Relaxed structures from a DFT study of SiMe3(OH) adsorbed on amorphous SiO2 with 4.1 OH per nm²

They can include metastable forms and reference structures, such as a clean host or a free molecule. Learned potentials proposed many of the starting structures, and made any amorphous part.

A slab (C3H22O61Si30), relaxed in r2SCAN+rVV10 with the first 34 atoms held:
116
Lattice="12.0481 0 0 -0.1842 12.0409 0 0 0 32" pbc="T T F"
H 6.495 8.504 5
H 1.397 2.37 5.221
H 5.891 4.253 5.189
H 11.44 11.547 5.236
O 0.269 11.591 5.618
O 0.771 2.226 5.933
O 8.161 3.645 6.092
H 10.633 4.226 6.212
Si 6.606 3.958 6.436
Si 6.571 8.685 6.449
Si 0.771 0.764 6.654
O 7.192 10.182 6.744
H 2.94 4.14 6.884
Si 9.444 3.98 7.027
O 5.941 2.668 7.147
O 7.549 7.546 7.092
O 5.076 8.57 7.086
O 2.237 0.405 7.21
O 6.488 5.182 7.481
O 9.145 0.083 7.704
O 11.695 0.874 7.784
O 9.067 5.368 7.81
O 3.884 10.753 7.875
O 9.703 2.679 7.951
Si 7.654 6.183 7.968
Si 7.948 10.878 8
Si 3.326 0.06 8.346
Si 10.2 1.178 8.301
Si 4.285 9.267 8.312
O 8.806 9.659 8.647
O 2.967 8.441 8.835
O 6.863 11.426 9.101
O 5.329 9.28 9.562
O 2.308 11.819 9.685
Si 3.016 4.291 8.33
O 3.01 5.887 8.462
O 4.471 1.164 8.66
Si 5.367 2.513 8.67
O 4.388 3.747 8.989
O 1.81 3.579 9.15
O 7.317 6.418 9.534
Si 2.847 7.02 9.571
O 6.528 2.612 9.814
O 10.354 1.101 9.901
Si 9.191 9.466 10.215
O 1.4 6.796 10.269
O 11.73 3.29 10.546
O 10.676 9.993 10.499
O 4.131 7.028 10.577
Si 1.299 3.314 10.668
O 8.996 7.954 10.713
Si 7.106 11.49 10.705
O 9.039 3.182 10.775
Si 10.454 2.376 10.904
Si 4.96 8.399 10.911
O 7.976 0.855 11.04
Si 7.61 2.428 11.013
Si 7.652 7.074 10.967
Si 2.003 0.282 11.138
O 8.172 10.354 11.106
O 1.94 1.914 11.218
O 0.325 11.785 11.365
O 6.405 7.993 11.492
O 1.706 4.584 11.623
Si 1.17 6.125 11.734
O 5.862 11.33 11.726
Si 11.428 10.569 11.806
O 3.97 9.258 11.851
O 7.936 6.034 12.162
O 11.708 6.148 12.328
O 2.749 11.617 12.271
O 10.73 1.832 12.393
O 0.234 9.318 12.359
O 7.136 2.742 12.528
O 1.963 7.174 12.705
O 10.367 11.218 12.879
Si 3.361 10.271 12.957
H 3.642 3.441 13.235
Si 10.307 0.697 13.447
Si 1.163 8.444 13.368
H 7.973 10.307 13.393
Si 5.952 11.263 13.377
Si 8.252 6.427 13.724
O 9.698 7.189 13.737
O 8.774 0.955 13.845
H 3.475 1.79 13.849
Si 11.187 6.58 13.834
O 7.12 10.226 13.838
Si 7.391 1.848 13.887
O 2.277 9.49 13.885
O 4.56 10.688 13.938
O 6.258 0.703 13.971
C 3.616 2.833 14.141
H 6.998 8.264 14.15
O 7.103 7.33 14.384
O 0.137 7.75 14.414
H 0.324 2.506 14.599
H 4.593 2.904 14.627
O 0.785 3.36 14.584
O 8.409 5.066 14.603
O 11.314 0.962 14.708
H 11.787 4.556 14.732
O 11.111 5.292 14.803
H 2.6 5.822 14.83
H 9.341 4.92 14.866
H 7.584 3.693 15.073
O 7.29 2.764 15.188
Si 2.302 3.418 15.313
H 11.185 0.479 15.526
C 2.549 5.21 15.734
H 3.493 5.35 16.267
H 1.745 5.6 16.362
H 2.054 1.29 16.554
C 2.249 2.331 16.826
H 3.207 2.35 17.351
H 1.475 2.653 17.526

A slab (C3H22O61Si30), relaxed in r2SCAN+rVV10 with the first 34 atoms held:
116
Lattice="12.0481 0 0 -0.1842 12.0409 0 0 0 32" pbc="T T F"
H 6.495 8.504 5
H 1.397 2.37 5.221
H 5.891 4.253 5.189
H 11.44 11.547 5.236
O 0.269 11.591 5.618
O 0.771 2.226 5.933
O 8.161 3.645 6.092
H 10.633 4.226 6.212
Si 6.606 3.958 6.436
Si 6.571 8.685 6.449
Si 0.771 0.764 6.654
O 7.192 10.182 6.744
H 2.94 4.14 6.884
Si 9.444 3.98 7.027
O 5.941 2.668 7.147
O 7.549 7.546 7.092
O 5.076 8.57 7.086
O 2.237 0.405 7.21
O 6.488 5.182 7.481
O 9.145 0.083 7.704
O 11.695 0.874 7.784
O 9.067 5.368 7.81
O 3.884 10.753 7.875
O 9.703 2.679 7.951
Si 7.654 6.183 7.968
Si 7.948 10.878 8
Si 3.326 0.06 8.346
Si 10.2 1.178 8.301
Si 4.285 9.267 8.312
O 8.806 9.659 8.647
O 2.967 8.441 8.835
O 6.863 11.426 9.101
O 5.329 9.28 9.562
O 2.308 11.819 9.685
Si 3.033 4.304 8.323
O 3.036 5.899 8.448
O 4.467 1.167 8.659
Si 5.369 2.512 8.669
O 4.393 3.749 8.99
O 1.82 3.605 9.145
O 7.323 6.416 9.537
Si 2.859 7.017 9.569
O 6.524 2.612 9.814
O 10.348 1.093 9.9
Si 9.194 9.474 10.218
O 1.415 6.75 10.264
O 11.72 3.284 10.498
O 10.674 10.005 10.52
Si 1.284 3.308 10.638
O 4.136 7.029 10.58
O 9.032 3.189 10.75
O 9.005 7.957 10.708
Si 7.108 11.492 10.707
Si 10.441 2.378 10.89
Si 4.967 8.401 10.912
O 7.97 0.861 11.043
Si 7.609 2.434 11.012
Si 7.662 7.078 10.967
Si 2.003 0.276 11.14
O 8.17 10.355 11.102
O 1.929 1.919 11.221
O 0.329 11.784 11.378
O 6.411 7.992 11.49
O 1.654 4.547 11.662
Si 1.165 6.119 11.741
O 5.863 11.33 11.727
O 3.974 9.26 11.848
Si 11.41 10.587 11.837
O 7.953 6.047 12.169
O 11.706 6.14 12.343
O 2.763 11.624 12.267
O 10.732 1.875 12.384
O 0.21 9.326 12.392
O 7.142 2.767 12.522
O 1.957 7.177 12.699
O 10.356 11.262 12.892
Si 3.374 10.276 12.957
H 3.858 3.487 13.273
Si 1.164 8.453 13.376
Si 5.963 11.283 13.38
Si 10.346 0.748 13.485
H 1.046 3.36 13.503
H 8.038 10.451 13.582
Si 8.255 6.448 13.733
O 8.793 1.006 13.848
O 9.713 7.187 13.764
O 6.258 0.733 13.949
Si 7.402 1.873 13.886
Si 11.199 6.582 13.853
O 2.289 9.491 13.878
O 7.135 10.263 13.864
O 4.576 10.69 13.934
H 3.572 5.051 14.051
C 3.758 3.99 14.239
H 7.037 8.312 14.15
O 7.113 7.372 14.371
O 0.163 7.734 14.431
O 0.942 3.338 14.462
H 2.852 0.892 14.566
O 8.387 5.09 14.62
O 11.34 0.923 14.739
H 4.722 3.903 14.748
H 11.858 1.744 14.762
H 11.826 4.588 14.764
O 11.131 5.283 14.819
H 9.305 4.926 14.906
H 7.554 3.716 15.081
O 7.251 2.79 15.182
Si 2.438 3.207 15.285
C 2.774 1.399 15.53
H 3.724 1.248 16.049
H 1.987 0.908 16.107
H 1.921 5.163 16.703
C 2.143 4.108 16.877
H 1.306 3.674 17.429
H 3.025 4.056 17.519

A slab (C3H22O61Si30), relaxed in r2SCAN+rVV10 with the first 34 atoms held:
116
Lattice="12.0481 0 0 -0.1842 12.0409 0 0 0 32" pbc="T T F"
H 6.495 8.504 5
H 1.397 2.37 5.221
H 5.891 4.253 5.189
H 11.44 11.547 5.236
O 0.269 11.591 5.618
O 0.771 2.226 5.933
O 8.161 3.645 6.092
H 10.633 4.226 6.212
Si 6.606 3.958 6.436
Si 6.571 8.685 6.449
Si 0.771 0.764 6.654
O 7.192 10.182 6.744
H 2.94 4.14 6.884
Si 9.444 3.98 7.027
O 5.941 2.668 7.147
O 7.549 7.546 7.092
O 5.076 8.57 7.086
O 2.237 0.405 7.21
O 6.488 5.182 7.481
O 9.145 0.083 7.704
O 11.695 0.874 7.784
O 9.067 5.368 7.81
O 3.884 10.753 7.875
O 9.703 2.679 7.951
Si 7.654 6.183 7.968
Si 7.948 10.878 8
Si 3.326 0.06 8.346
Si 10.2 1.178 8.301
Si 4.285 9.267 8.312
O 8.806 9.659 8.647
O 2.967 8.441 8.835
O 6.863 11.426 9.101
O 5.329 9.28 9.562
O 2.308 11.819 9.685
Si 3.011 4.287 8.33
O 2.994 5.882 8.468
O 4.47 1.165 8.66
Si 5.364 2.515 8.669
O 4.385 3.749 8.987
O 1.807 3.559 9.139
O 7.32 6.418 9.535
Si 2.844 7.021 9.572
O 6.524 2.615 9.814
O 10.35 1.097 9.902
Si 9.191 9.468 10.216
O 1.396 6.815 10.272
O 11.726 3.283 10.54
O 10.676 9.994 10.505
O 4.131 7.026 10.573
Si 1.295 3.309 10.659
O 8.996 7.957 10.716
Si 7.104 11.491 10.705
O 9.034 3.185 10.766
Si 10.446 2.375 10.9
Si 4.96 8.396 10.91
O 7.97 0.859 11.04
Si 7.607 2.432 11.011
Si 7.655 7.073 10.969
Si 2.004 0.279 11.14
O 8.173 10.358 11.106
O 1.938 1.912 11.223
O 0.328 11.779 11.374
O 6.404 7.987 11.494
O 1.7 4.587 11.598
Si 1.171 6.126 11.729
O 5.86 11.329 11.725
O 3.969 9.256 11.849
Si 11.427 10.564 11.814
O 7.947 6.035 12.164
O 11.71 6.15 12.324
O 2.754 11.618 12.271
O 10.713 1.837 12.392
O 0.228 9.31 12.37
O 7.136 2.75 12.526
O 1.968 7.163 12.711
O 10.366 11.218 12.887
Si 3.364 10.269 12.956
H 3.716 3.011 13.081
Si 10.296 0.7 13.447
Si 1.168 8.436 13.371
H 7.982 10.34 13.419
Si 5.947 11.271 13.377
H 3.618 4.7 13.597
Si 8.265 6.414 13.729
O 8.759 0.949 13.84
Si 11.205 6.564 13.84
O 9.714 7.168 13.756
O 7.122 10.245 13.848
Si 7.381 1.851 13.884
O 2.278 9.488 13.883
O 4.562 10.682 13.938
O 6.233 0.719 13.959
C 3.726 3.672 13.951
H 7.006 8.247 14.158
H 4.708 3.587 14.426
O 7.119 7.316 14.394
O 0.151 7.737 14.422
H 0.369 2.521 14.527
O 0.886 3.342 14.516
O 8.424 5.047 14.599
O 11.305 0.982 14.7
H 11.855 4.556 14.718
O 11.155 5.264 14.795
H 2.47 0.758 14.868
H 9.352 4.892 14.863
H 7.587 3.687 15.079
O 7.277 2.763 15.188
Si 2.426 3.208 15.193
H 11.294 0.405 15.466
C 2.64 1.431 15.714
H 3.659 1.252 16.065
H 2.252 5.408 16.295
H 1.955 1.149 16.517
C 2.47 4.39 16.628
H 3.458 4.405 17.095
H 1.736 4.127 17.392

A slab (C3H22O61Si30), relaxed in r2SCAN+rVV10 with the first 34 atoms held:
116
Lattice="12.0481 0 0 -0.1842 12.0409 0 0 0 32" pbc="T T F"
H 6.495 8.504 5
H 1.397 2.37 5.221
H 5.891 4.253 5.189
H 11.44 11.547 5.236
O 0.269 11.591 5.618
O 0.771 2.226 5.933
O 8.161 3.645 6.092
H 10.633 4.226 6.212
Si 6.606 3.958 6.436
Si 6.571 8.685 6.449
Si 0.771 0.764 6.654
O 7.192 10.182 6.744
H 2.94 4.14 6.884
Si 9.444 3.98 7.027
O 5.941 2.668 7.147
O 7.549 7.546 7.092
O 5.076 8.57 7.086
O 2.237 0.405 7.21
O 6.488 5.182 7.481
O 9.145 0.083 7.704
O 11.695 0.874 7.784
O 9.067 5.368 7.81
O 3.884 10.753 7.875
O 9.703 2.679 7.951
Si 7.654 6.183 7.968
Si 7.948 10.878 8
Si 3.326 0.06 8.346
Si 10.2 1.178 8.301
Si 4.285 9.267 8.312
O 8.806 9.659 8.647
O 2.967 8.441 8.835
O 6.863 11.426 9.101
O 5.329 9.28 9.562
O 2.308 11.819 9.685
Si 3.037 4.308 8.324
O 3.05 5.904 8.443
O 4.468 1.166 8.659
Si 5.371 2.51 8.67
O 4.395 3.748 8.99
O 1.823 3.627 9.157
O 7.32 6.417 9.536
Si 2.862 7.017 9.568
O 6.526 2.61 9.816
O 10.351 1.096 9.9
Si 9.195 9.472 10.217
O 1.418 6.736 10.261
O 11.722 3.292 10.499
O 10.676 10.003 10.514
Si 1.285 3.314 10.647
O 4.134 7.033 10.585
O 9.005 7.955 10.706
Si 7.11 11.491 10.707
O 9.034 3.189 10.751
Si 10.446 2.38 10.89
Si 4.966 8.405 10.914
O 7.975 0.859 11.043
Si 7.612 2.431 11.013
Si 7.66 7.08 10.965
Si 2.002 0.28 11.139
O 8.172 10.354 11.102
O 1.93 1.921 11.214
O 0.326 11.791 11.367
O 6.411 7.996 11.488
O 1.652 4.547 11.687
Si 1.16 6.122 11.743
O 5.866 11.329 11.727
Si 11.413 10.59 11.827
O 3.975 9.265 11.851
O 7.945 6.048 12.168
O 11.699 6.145 12.344
O 2.756 11.627 12.269
O 10.743 1.875 12.381
O 0.221 9.333 12.378
O 7.15 2.761 12.526
O 1.951 7.185 12.695
O 10.361 11.259 12.886
Si 3.373 10.282 12.958
Si 1.163 8.461 13.373
Si 5.969 11.276 13.38
Si 10.365 0.745 13.482
H 3.811 3.095 13.51
H 1.027 3.43 13.526
H 8.035 10.423 13.573
Si 8.241 6.46 13.73
Si 11.181 6.601 13.847
O 9.696 7.209 13.751
O 8.817 1.011 13.855
Si 7.422 1.869 13.888
O 2.29 9.493 13.881
O 7.131 10.241 13.856
O 4.574 10.702 13.935
O 6.292 0.718 13.957
H 7.023 8.324 14.144
H 3.404 1.554 14.28
O 7.096 7.383 14.363
O 0.149 7.751 14.422
C 3.629 2.606 14.472
O 0.85 3.345 14.471
O 8.374 5.108 14.625
O 11.374 0.908 14.726
H 11.761 4.584 14.741
H 11.868 1.745 14.758
O 11.1 5.311 14.823
H 2.892 5.75 14.753
H 9.294 4.949 14.91
H 4.565 2.642 15.034
H 7.55 3.719 15.077
O 7.268 2.788 15.183
Si 2.275 3.445 15.416
C 2.649 5.244 15.691
H 1.81 5.77 16.152
H 3.514 5.357 16.349
H 1.557 1.527 16.797
C 1.813 2.572 16.984
H 0.956 3.049 17.465
H 2.642 2.59 17.694
